Relaxed structures from a DFT study of the Si-terminated fluorite NiSi2(111) / 7 atomic planes of N-terminated rock-salt TiN(111) / Si-terminated fluorite NiSi2(111) junction

They can include metastable forms and reference structures, such as a clean host or a free molecule. Learned potentials proposed many of the starting structures, and made any amorphous part.

The stack (48 N, 56 Ni, 112 Si and 36 Ti atoms), relaxed in r2SCAN under constraints:
252
Lattice="10.1732 0 0 -5.0866 8.8102 0 0 0 46" pbc="T T F"
Si 9.659 0.418 6.5
Si 6.026 1.676 6.5
Si 2.393 2.935 6.5
Si -1.24 4.194 6.5
Si 5.299 5.452 6.5
Si 1.666 6.711 6.5
Si -1.967 7.969 6.5
Ni 3.846 1.257 7.261
Ni 0.213 2.515 7.261
Ni 6.753 3.774 7.261
Ni 3.119 5.033 7.261
Ni -0.514 6.291 7.261
Ni -4.147 7.55 7.261
Ni 2.393 8.808 7.261
Si 1.666 0.837 8.022
Si 8.206 2.096 8.022
Si 4.573 3.354 8.022
Si 0.94 4.613 8.022
Si -2.694 5.872 8.022
Si 3.846 7.13 8.022
Si 0.213 8.389 8.022
Si 3.846 1.257 9.59
Si 0.213 2.515 9.59
Si 6.753 3.774 9.59
Si 3.119 5.033 9.59
Si -0.514 6.291 9.59
Si -4.147 7.55 9.59
Si 2.393 8.808 9.59
Ni 1.666 0.837 10.351
Ni 8.206 2.096 10.351
Ni 4.573 3.354 10.351
Ni 0.94 4.613 10.351
Ni -2.694 5.872 10.351
Ni 3.846 7.13 10.351
Ni 0.213 8.389 10.351
Si 9.659 0.418 11.112
Si 6.026 1.676 11.112
Si 2.393 2.935 11.112
Si -1.24 4.194 11.112
Si 5.299 5.452 11.112
Si 1.666 6.711 11.112
Si -1.967 7.969 11.112
Si 1.645 0.822 12.696
Si 8.236 2.083 12.689
Si 4.584 3.349 12.695
Si 0.98 4.627 12.693
Si -2.677 5.865 12.694
Si 3.854 7.161 12.685
Si 0.193 8.4 12.686
Ni 6.064 1.651 13.393
Ni 2.384 2.899 13.402
Ni -1.172 4.159 13.415
Ni 5.308 5.479 13.381
Ni 1.682 6.79 13.425
Ni 9.655 0.416 13.46
Ni -2.011 7.968 13.475
Si 6.755 3.774 14.078
Si 3.13 5.039 14.082
Si -0.483 6.28 14.089
Si 3.885 1.284 14.151
Si 0.251 2.476 14.314
Si -4.208 7.534 14.324
Si 7.509 0.054 14.398
Si 9.663 0.416 15.849
Si 6.126 1.8 15.817
Si 5.159 5.537 15.83
Si 2.501 2.837 15.855
Si -1.175 4.144 15.854
Si 1.698 6.814 15.861
Si -1.989 7.929 15.862
Ni 6.775 3.96 16.238
Ni 4.013 1.142 16.327
Ni 2.943 5.004 16.251
Ni -0.51 6.297 16.268
Ni 0.306 2.459 16.58
Ni -4.159 7.616 16.602
Ni 7.522 0.155 16.714
Si -2.612 5.928 17.245
Si 0.251 8.265 17.238
Si 1.991 0.777 17.325
Si 0.79 4.681 17.3
Si 8.719 1.915 18.055
Si 6.127 3.354 18.186
Si 3.552 4.826 18.255
N 7.924 0.535 18.898
N 2.656 0.561 18.945
N 0.236 7.875 18.946
N 0.082 1.961 18.999
N 7.794 3.238 18.955
N 5.231 4.713 18.993
N 0.313 4.839 19.005
N -2.361 6.21 18.97
N 5.362 2.05 19.074
N 2.891 6.212 19.128
N 5.34 7.761 19.09
N 2.831 3.496 19.161
Ti 4.465 0.536 20.032
Ti -3.151 7.822 20.003
Ti 2.006 7.765 19.969
Ti 9.606 0.378 20.121
Ti 1.86 2.026 20.091
Ti -0.604 6.355 20.05
Ti -0.627 3.433 20.226
Ti 4.561 6.377 20.193
Ti 6.996 1.863 20.304
Ti 1.876 4.882 20.306
Ti 7.052 4.874 20.281
Ti 4.439 3.363 20.394
N -1.48 7.802 21.305
N 6.156 0.42 21.356
N 1.081 0.462 21.373
N 3.574 1.907 21.415
N 8.723 1.937 21.441
N -1.469 4.888 21.422
N 6.191 6.312 21.438
N 1.068 6.377 21.37
N 3.636 7.786 21.385
N 1.051 3.403 21.453
N 6.193 3.399 21.491
N 3.64 4.87 21.519
Ti 0.234 7.824 22.529
Ti 2.781 0.439 22.571
Ti 7.885 0.463 22.607
Ti 0.227 1.924 22.657
Ti 5.314 1.924 22.657
Ti 2.743 3.385 22.707
Ti 7.847 3.409 22.742
Ti 0.184 4.876 22.654
Ti -2.316 6.329 22.657
Ti 2.771 6.329 22.657
Ti 5.357 7.783 22.659
Ti 5.307 4.834 22.784
N 4.435 0.449 23.823
N 1.901 7.788 23.795
N 9.577 0.445 23.861
N 1.905 1.911 23.872
N 7.053 1.941 23.898
N -0.626 3.386 23.94
N 1.906 4.872 23.928
N -0.65 6.346 23.875
N 4.473 6.282 23.944
N -3.163 7.77 23.892
N 4.472 3.428 23.957
N 7.021 4.856 24.008
Ti 6.189 0.486 24.92
Ti 3.631 1.986 25.01
Ti -1.51 7.784 25.032
Ti 3.665 7.777 25.007
Ti 1.082 0.415 25.086
Ti 0.98 6.282 25.12
Ti 8.768 1.823 25.222
Ti 1.022 3.47 25.192
Ti 6.163 3.312 25.281
Ti -1.481 4.836 25.311
Ti 3.535 4.894 25.344
Ti 6.145 6.303 25.263
N 7.797 0.353 26.152
N 5.265 1.798 26.239
N 0.201 4.898 26.223
N 2.651 6.447 26.186
N 0.373 1.887 26.313
N -2.271 6.448 26.344
N 5.229 7.82 26.308
N 0.31 7.946 26.32
N 2.833 0.61 26.358
N 2.704 3.313 26.416
N 7.972 3.288 26.368
N 5.306 4.783 26.368
Si 4.501 0.494 27.128
Si 1.989 7.832 27.059
Si 1.908 1.932 27.258
Si -1.537 3.071 27.989
Si 4.751 7.978 28.013
Si 5.29 4.393 28.075
Si -2.02 6.73 28.069
Ni 3.106 3.694 28.6
Ni 0.149 1.388 28.735
Ni -0.474 5.042 28.711
Ni 6.614 2.706 28.986
Ni 6.051 6.361 29.045
Ni 2.598 7.654 29.063
Ni -1.235 8.699 29.075
Si 8.127 1.011 29.459
Si 4.501 2.048 29.496
Si 0.964 3.432 29.465
Si -2.643 4.728 29.451
Si 3.843 5.844 29.452
Si 0.382 7.121 29.483
Si -3.458 8.514 29.461
Si 3.117 3.794 30.916
Si 0.203 1.371 31
Si -0.426 5.124 30.99
Si 3.871 0.074 31.235
Si 6.741 2.564 31.163
Si 6.022 6.378 31.225
Si 2.409 7.619 31.231
Ni -2.623 4.689 31.839
Ni 8.242 0.949 31.912
Ni 4.562 2.197 31.92
Ni 0.971 3.431 31.854
Ni 3.857 5.868 31.889
Ni 0.232 7.179 31.932
Ni -3.462 8.499 31.899
Si 6.042 0.498 32.618
Si 2.39 1.764 32.625
Si -1.192 3.025 32.617
Si 5.346 4.257 32.627
Si 1.685 5.497 32.628
Si -1.956 6.792 32.619
Si 4.56 8.031 32.62
Si 8.232 0.912 34.202
Si 4.598 2.17 34.202
Si 0.965 3.429 34.202
Si -2.668 4.688 34.202
Si 3.872 5.946 34.202
Si 0.238 7.205 34.202
Si -3.395 8.463 34.202
Ni 6.052 0.492 34.962
Ni 2.418 1.751 34.962
Ni -1.215 3.009 34.962
Ni 5.325 4.268 34.962
Ni 1.692 5.527 34.962
Ni -1.942 6.785 34.962
Ni 4.598 8.044 34.962
Si 3.872 0.073 35.723
Si 0.238 1.331 35.723
Si 6.778 2.59 35.723
Si 3.145 3.848 35.723
Si -0.488 5.107 35.723
Si 6.052 6.366 35.723
Si 2.418 7.624 35.723
Si 6.052 0.492 37.291
Si 2.418 1.751 37.291
Si -1.215 3.009 37.291
Si 5.325 4.268 37.291
Si 1.692 5.527 37.291
Si -1.942 6.785 37.291
Si 4.598 8.044 37.291
Ni 3.872 0.073 38.052
Ni 0.238 1.331 38.052
Ni 6.778 2.59 38.052
Ni 3.145 3.848 38.052
Ni -0.488 5.107 38.052
Ni 6.052 6.366 38.052
Ni 2.418 7.624 38.052
Si 8.232 0.912 38.813
Si 4.598 2.17 38.813
Si 0.965 3.429 38.813
Si -2.668 4.688 38.813
Si 3.872 5.946 38.813
Si 0.238 7.205 38.813
Si -3.395 8.463 38.813

The stack (48 N, 56 Ni, 112 Si and 36 Ti atoms), relaxed in r2SCAN under constraints:
252
Lattice="10.1732 0 0 -5.0866 8.8102 0 0 0 46" pbc="T T F"
Si 2.18 0.42 6.5
Si 8.72 1.678 6.5
Si 5.087 2.937 6.5
Si 1.453 4.195 6.5
Si -2.18 5.454 6.5
Si 4.36 6.713 6.5
Si 0.727 7.971 6.5
Ni 0 0 7.261
Ni 6.54 1.259 7.261
Ni 2.907 2.517 7.261
Ni -0.727 3.776 7.261
Ni 5.813 5.034 7.261
Ni 2.18 6.293 7.261
Ni -1.453 7.552 7.261
Si 4.36 0.839 8.022
Si 0.727 2.098 8.022
Si 7.267 3.356 8.022
Si 3.633 4.615 8.022
Si 0 5.873 8.022
Si -3.633 7.132 8.022
Si 2.907 8.391 8.022
Si 0 0 9.59
Si 6.54 1.259 9.59
Si 2.907 2.517 9.59
Si -0.727 3.776 9.59
Si 5.813 5.034 9.59
Si 2.18 6.293 9.59
Si -1.453 7.552 9.59
Ni 4.36 0.839 10.351
Ni 0.727 2.098 10.351
Ni 7.267 3.356 10.351
Ni 3.633 4.615 10.351
Ni 0 5.873 10.351
Ni -3.633 7.132 10.351
Ni 2.907 8.391 10.351
Si 2.18 0.42 11.112
Si 8.72 1.678 11.112
Si 5.087 2.937 11.112
Si 1.453 4.195 11.112
Si -2.18 5.454 11.112
Si 4.36 6.713 11.112
Si 0.727 7.971 11.112
Si 4.373 0.843 12.69
Si 0.746 2.085 12.685
Si 7.274 3.348 12.69
Si 3.644 4.633 12.686
Si -0.013 5.868 12.685
Si -3.627 7.132 12.659
Si 2.905 8.393 12.69
Ni 2.201 0.383 13.414
Ni 8.759 1.656 13.446
Ni 5.096 2.974 13.447
Ni -2.212 5.459 13.413
Ni 4.391 6.742 13.412
Ni 0.699 7.952 13.447
Ni 1.46 4.196 13.467
Si 6.548 1.257 14.148
Si 2.929 2.469 14.148
Si -0.77 3.786 14.151
Si 2.224 6.331 14.153
Si 0.048 -0.001 14.275
Si 5.801 5.069 14.277
Si -1.466 7.517 14.277
Si 2.243 0.347 15.771
Si 8.713 1.728 15.83
Si 5.063 2.898 15.833
Si 1.466 4.198 15.792
Si -2.256 5.447 15.768
Si 4.411 6.791 15.766
Si 0.79 7.96 15.831
Ni 6.55 1.258 16.363
Ni 2.872 2.438 16.36
Ni -0.766 3.855 16.364
Ni 2.288 6.299 16.368
Ni 0.088 0.026 16.572
Ni 5.766 5.089 16.577
Ni -1.457 7.47 16.577
Si 0.691 2.228 17.08
Si 3.558 4.511 17.083
Si 0.149 5.847 17.085
Si 4.543 0.586 17.517
Si 6.975 3.339 17.519
Si 3.047 8.654 17.511
Si -3.608 7.126 17.735
N 5.79 5.755 18.618
N -2.041 7.138 18.626
N -4.417 8.471 18.615
N 3.329 1.27 18.669
N -1.987 4.038 18.664
N 3.066 7.25 18.653
N 8.232 1.105 18.811
N 0.649 2.618 18.757
N 5.843 2.77 18.82
N 3.24 4.259 18.756
N 0.513 5.684 18.761
N 0.505 8.678 18.818
Ti 2.403 2.704 19.749
Ti -0.203 1.135 19.82
Ti -0.249 4.131 19.806
Ti 2.269 5.715 19.787
Ti 4.777 7.089 19.844
Ti -0.33 7.172 19.833
Ti 4.938 4.235 19.863
Ti -2.723 5.605 19.881
Ti -2.757 8.637 19.907
Ti 4.93 1.354 19.99
Ti 7.488 2.606 19.969
Ti 2.196 8.582 19.993
N 1.473 4.182 21.045
N 1.504 1.265 21.083
N -1.022 2.695 21.117
N 4.009 2.775 21.119
N 6.583 4.202 21.148
N -1.076 5.628 21.103
N 3.999 5.665 21.085
N -3.601 7.117 21.104
N 1.407 7.084 21.127
N 4.023 8.572 21.127
N 6.546 1.249 21.199
N -1.087 8.587 21.159
Ti 8.239 1.264 22.345
Ti 0.651 2.682 22.296
Ti 3.15 4.224 22.312
Ti 3.185 7.114 22.334
Ti -4.429 8.579 22.324
Ti 3.189 1.261 22.361
Ti 5.724 2.739 22.372
Ti -1.94 4.196 22.394
Ti 0.583 5.642 22.355
Ti 5.707 5.704 22.351
Ti -1.896 7.076 22.415
Ti 0.612 8.576 22.39
N -0.192 1.25 23.518
N 4.856 4.212 23.546
N 4.886 1.256 23.624
N 2.323 2.742 23.586
N 7.421 2.727 23.595
N -0.209 4.183 23.64
N 2.275 5.629 23.598
N -2.759 5.673 23.648
N 4.883 7.107 23.56
N -2.745 8.564 23.609
N 2.283 8.609 23.577
N -0.26 7.104 23.658
Ti 4.053 8.569 24.636
Ti 1.581 1.225 24.825
Ti 6.536 1.381 24.839
Ti -1.054 2.749 24.755
Ti 6.617 4.203 24.813
Ti 3.953 5.723 24.798
Ti 1.431 7.04 24.759
Ti 3.983 2.664 24.852
Ti -1.084 8.59 24.933
Ti 1.515 4.118 25.016
Ti -1.077 5.631 25
Ti -3.691 7.1 24.967
N 3.135 7.2 25.842
N 3.198 1.221 25.866
N 0.577 2.579 25.909
N -4.52 8.692 25.942
N 5.645 2.853 26.014
N 3.286 4.203 25.979
N 5.621 5.571 25.967
N 8.353 1.072 26.073
N -1.89 4.049 26.064
N 0.685 5.686 26.097
N -1.984 7.118 26.071
N 0.768 8.764 26.154
Si -0.141 1.241 26.824
Si 4.839 4.246 26.834
Si 2.462 8.439 26.81
Si 5.431 0.643 27.816
Si -1.807 3.596 27.793
Si 0.841 5.895 27.834
Si -2.414 7.218 27.777
Ni 3.282 0.494 28.609
Ni 6.198 2.786 28.552
Ni 5.622 6.813 28.715
Ni -0.394 1.928 28.836
Ni 1.801 7.859 28.801
Ni 4.485 4.558 28.94
Ni -1.221 5.587 28.862
Si 6.805 4.967 29.227
Si 1.073 0.176 29.261
Si 7.669 1.223 29.301
Si 0.429 3.985 29.259
Si -0.422 7.63 29.329
Si 4.032 2.456 29.362
Si 3.459 6.494 29.392
Si 2.772 4.345 30.715
Si 6.262 2.976 30.848
Si 3.32 0.528 30.881
Si 5.557 6.891 30.929
Si -0.225 1.8 31.019
Si -0.951 5.531 31.036
Si 1.944 8.073 31.015
Ni 1.219 0.117 31.741
Ni 7.737 1.376 31.738
Ni 4.115 2.599 31.725
Ni 0.596 3.93 31.705
Ni 7.003 5.108 31.664
Ni -0.276 7.69 31.713
Ni 3.411 6.42 31.772
Si -1.667 3.47 32.431
Si -2.445 7.222 32.447
Si 5.563 0.954 32.465
Si 1.957 2.211 32.457
Si 4.836 4.707 32.451
Si 1.23 6.018 32.461
Si 4.128 8.52 32.461
Si 1.218 0.113 34.031
Si 7.758 1.371 34.031
Si 4.125 2.63 34.031
Si 0.492 3.888 34.031
Si 7.032 5.147 34.031
Si 3.398 6.406 34.031
Si -0.235 7.664 34.031
Ni 5.578 0.952 34.792
Ni 1.945 2.21 34.792
Ni -1.688 3.469 34.792
Ni 4.852 4.728 34.792
Ni 1.218 5.986 34.792
Ni -2.415 7.245 34.792
Ni 4.125 8.503 34.792
Si 3.398 0.532 35.553
Si -0.235 1.791 35.553
Si 6.305 3.049 35.553
Si 2.672 4.308 35.553
Si -0.962 5.567 35.553
Si 5.578 6.825 35.553
Si 1.945 8.084 35.553
Si 5.578 0.952 37.121
Si 1.945 2.21 37.121
Si -1.688 3.469 37.121
Si 4.852 4.728 37.121
Si 1.218 5.986 37.121
Si -2.415 7.245 37.121
Si 4.125 8.503 37.121
Ni 3.398 0.532 37.882
Ni -0.235 1.791 37.882
Ni 6.305 3.049 37.882
Ni 2.672 4.308 37.882
Ni -0.962 5.567 37.882
Ni 5.578 6.825 37.882
Ni 1.945 8.084 37.882
Si 1.218 0.113 38.643
Si 7.758 1.371 38.643
Si 4.125 2.63 38.643
Si 0.492 3.888 38.643
Si 7.032 5.147 38.643
Si 3.398 6.406 38.643
Si -0.235 7.664 38.643

One of the parted halves (48 N, 28 Ni, 56 Si and 36 Ti atoms), relaxed in r2SCAN with the first 42 atoms held:
168
Lattice="10.1732 0 0 -5.0866 8.8102 0 0 0 46" pbc="T T F"
Si -0.132 0.429 6.5
Si 6.408 1.687 6.5
Si 2.774 2.946 6.5
Si -0.859 4.205 6.5
Si 5.681 5.463 6.5
Si 2.048 6.722 6.5
Si -1.586 7.98 6.5
Ni 7.861 0.009 7.261
Ni 4.228 1.268 7.261
Ni 0.594 2.526 7.261
Ni 7.134 3.785 7.261
Ni 3.501 5.044 7.261
Ni -0.132 6.302 7.261
Ni -3.766 7.561 7.261
Si 2.048 0.848 8.022
Si 8.588 2.107 8.022
Si 4.954 3.365 8.022
Si 1.321 4.624 8.022
Si -2.312 5.883 8.022
Si 4.228 7.141 8.022
Si 0.594 8.4 8.022
Si 7.861 0.009 9.59
Si 4.228 1.268 9.59
Si 0.594 2.526 9.59
Si 7.134 3.785 9.59
Si 3.501 5.044 9.59
Si -0.132 6.302 9.59
Si -3.766 7.561 9.59
Ni 2.048 0.848 10.351
Ni 8.588 2.107 10.351
Ni 4.954 3.365 10.351
Ni 1.321 4.624 10.351
Ni -2.312 5.883 10.351
Ni 4.228 7.141 10.351
Ni 0.594 8.4 10.351
Si -0.132 0.429 11.112
Si 6.408 1.687 11.112
Si 2.774 2.946 11.112
Si -0.859 4.205 11.112
Si 5.681 5.463 11.112
Si 2.048 6.722 11.112
Si -1.586 7.98 11.112
Si 2.059 0.869 12.686
Si 8.576 2.104 12.685
Si 4.961 3.368 12.657
Si 1.32 4.63 12.689
Si -2.299 5.89 12.689
Si 4.248 7.132 12.685
Si 0.601 8.395 12.689
Ni 6.376 1.696 13.412
Ni 2.807 2.979 13.412
Ni -0.885 4.19 13.448
Ni 5.702 5.43 13.412
Ni 2.087 6.704 13.446
Ni -1.576 8.021 13.448
Ni -0.124 0.432 13.469
Si 7.819 0.024 14.15
Si -0.124 6.305 14.146
Si 0.64 2.569 14.154
Si -3.742 7.514 14.152
Si 4.218 1.307 14.274
Si 7.122 3.755 14.273
Si 3.549 5.047 14.273
Si -0.119 0.436 15.793
Si 6.332 1.689 15.766
Si 2.826 3.031 15.765
Si -0.795 4.202 15.83
Si 5.742 5.396 15.765
Si 2.044 6.779 15.828
Si -1.607 7.947 15.831
Ni 7.82 0.097 16.363
Ni 0.705 2.54 16.368
Ni -0.118 6.309 16.362
Ni -3.795 7.48 16.367
Ni 4.181 1.329 16.573
Ni 7.13 3.715 16.571
Ni 3.59 5.075 16.572
Si 1.975 0.749 17.078
Si 8.735 2.092 17.078
Si 4.192 7.276 17.077
Si 1.465 4.909 17.516
Si -2.128 5.642 17.514
Si 0.307 8.384 17.515
Si 4.968 3.375 17.732
N 4.199 2.003 18.612
N 6.54 3.395 18.614
N 1.476 3.504 18.65
N 4.164 4.727 18.612
N -3.349 6.335 18.649
N 6.601 0.288 18.653
N 4.149 7.677 18.749
N 1.65 0.515 18.75
N -1.072 1.933 18.751
N -1.076 4.932 18.809
N 1.555 6.174 18.81
N -0.836 7.831 18.81
Ti 8.323 0.37 19.772
Ti 3.355 0.489 19.841
Ti 0.69 1.973 19.77
Ti -1.899 3.423 19.84
Ti 3.274 6.215 19.842
Ti -4.282 7.779 19.774
Ti 5.856 1.861 19.872
Ti 3.213 3.365 19.873
Ti 5.836 4.901 19.872
Ti 0.618 4.843 19.986
Ti -1.76 6.41 19.985
Ti 0.786 7.685 19.986
N -0.119 0.439 21.035
N 4.985 0.446 21.148
N 2.409 1.92 21.094
N 7.507 1.887 21.095
N -0.167 3.356 21.121
N 4.968 3.375 21.103
N 2.421 4.825 21.148
N -2.677 4.856 21.148
N 4.986 6.32 21.094
N -2.655 7.832 21.122
N 2.465 7.75 21.122
N -0.119 6.313 21.215
Ti 1.578 0.461 22.318
Ti -0.987 1.9 22.318
Ti 4.136 7.768 22.318
Ti 6.67 0.435 22.381
Ti 4.12 1.919 22.358
Ti 1.57 3.372 22.378
Ti 6.652 3.373 22.357
Ti -0.984 4.842 22.411
Ti 4.129 4.839 22.356
Ti -3.511 6.321 22.379
Ti 1.588 6.297 22.41
Ti -0.96 7.797 22.411
N 8.367 0.43 23.49
N 3.269 0.457 23.511
N 0.717 1.905 23.49
N 5.821 1.905 23.498
N -1.828 3.364 23.511
N 3.268 3.373 23.498
N 0.724 4.832 23.543
N 5.816 4.85 23.498
N -1.823 6.323 23.543
N 3.29 6.307 23.512
N -4.353 7.793 23.49
N 0.742 7.784 23.543
Ti -0.118 0.44 25.012
Ti 2.426 1.902 25.038
Ti 7.517 1.912 25.039
Ti -0.117 3.374 25.049
Ti 4.968 3.376 25.05
Ti 4.962 6.316 25.039
Ti -2.664 7.782 25.049
Ti 2.426 7.784 25.049
Ti 4.973 0.438 25.061
Ti -2.663 4.849 25.06
Ti 2.422 4.841 25.06
Ti -0.118 6.313 25.082
N 1.569 0.444 25.83
N 6.671 0.443 25.845
N -0.966 1.899 25.83
N 4.119 1.912 25.842
N 1.576 3.368 25.845
N 6.661 3.373 25.842
N 4.124 4.844 25.842
N -3.516 6.318 25.845
N 4.128 7.786 25.83
N -0.971 4.838 25.859
N 1.585 6.313 25.859
N -0.97 7.789 25.859

One of the parted halves (28 Ni and 56 Si atoms), relaxed in r2SCAN with the first 42 atoms held:
84
Lattice="10.1732 0 0 -5.0866 8.8102 0 0 0 46" pbc="T T F"
Si 1.475 1.057 33.609
Si 8.014 2.315 33.609
Si 4.381 3.574 33.609
Si 0.748 4.833 33.609
Si -2.885 6.091 33.609
Si 3.655 7.35 33.609
Si 0.021 8.608 33.609
Ni 9.468 0.637 34.37
Ni 5.835 1.896 34.37
Ni 2.201 3.155 34.37
Ni -1.432 4.413 34.37
Ni 5.108 5.672 34.37
Ni 1.475 6.93 34.37
Ni -2.159 8.189 34.37
Si 7.288 0.218 35.131
Si 3.655 1.476 35.131
Si 0.021 2.735 35.131
Si 6.561 3.994 35.131
Si 2.928 5.252 35.131
Si -0.705 6.511 35.131
Si -4.339 7.769 35.131
Si 9.468 0.637 36.699
Si 5.835 1.896 36.699
Si 2.201 3.155 36.699
Si -1.432 4.413 36.699
Si 5.108 5.672 36.699
Si 1.475 6.93 36.699
Si -2.159 8.189 36.699
Ni 7.288 0.218 37.46
Ni 3.655 1.476 37.46
Ni 0.021 2.735 37.46
Ni 6.561 3.994 37.46
Ni 2.928 5.252 37.46
Ni -0.705 6.511 37.46
Ni -4.339 7.769 37.46
Si 1.475 1.057 38.221
Si 8.014 2.315 38.221
Si 4.381 3.574 38.221
Si 0.748 4.833 38.221
Si -2.885 6.091 38.221
Si 3.655 7.35 38.221
Si 0.021 8.608 38.221
Si 9.458 0.637 27.532
Si 5.824 1.896 27.532
Si 2.191 3.154 27.533
Si -1.443 4.413 27.533
Si 5.097 5.671 27.533
Si 1.464 6.93 27.532
Si -2.169 8.189 27.533
Ni 7.279 0.218 28.23
Ni 3.645 1.476 28.23
Ni 0.012 2.735 28.23
Ni 6.552 3.994 28.23
Ni 2.919 5.252 28.23
Ni -0.714 6.51 28.23
Ni -4.348 7.769 28.23
Si 1.466 1.056 28.913
Si 8.006 2.315 28.913
Si 4.373 3.573 28.914
Si 0.739 4.832 28.913
Si -2.894 6.091 28.914
Si 3.646 7.349 28.913
Si 0.013 8.608 28.913
Si 7.28 0.218 30.511
Si 3.647 1.476 30.511
Si 0.013 2.735 30.511
Si 6.553 3.993 30.511
Si 2.92 5.252 30.511
Si -0.714 6.51 30.511
Si -4.346 7.769 30.511
Ni 1.467 1.057 31.278
Ni 8.007 2.315 31.278
Ni 4.375 3.574 31.278
Ni 0.741 4.832 31.278
Ni -2.892 6.092 31.278
Ni 3.647 7.35 31.278
Ni 0.014 8.609 31.278
Si 9.461 0.636 32.045
Si 5.828 1.895 32.045
Si 2.195 3.154 32.045
Si -1.439 4.412 32.044
Si 5.101 5.671 32.044
Si 1.468 6.929 32.045
Si -2.165 8.188 32.045
